Relaxed structures from a DFT study of PdO2 (P42/mnm)

They can include metastable forms and reference structures, such as a clean host or a free molecule. Learned potentials proposed many of the starting structures, and made any amorphous part.

A crystal (PdO2), relaxed in rev-vdW-DF2:
{"group": "P4_2/mnm", "cell": {"a": 4.539, "c": 3.176}, "sites": [["O", "4f", 0.1917, 0.8083, 0.5], ["Pd", "2a", 0, 0, 0]]}
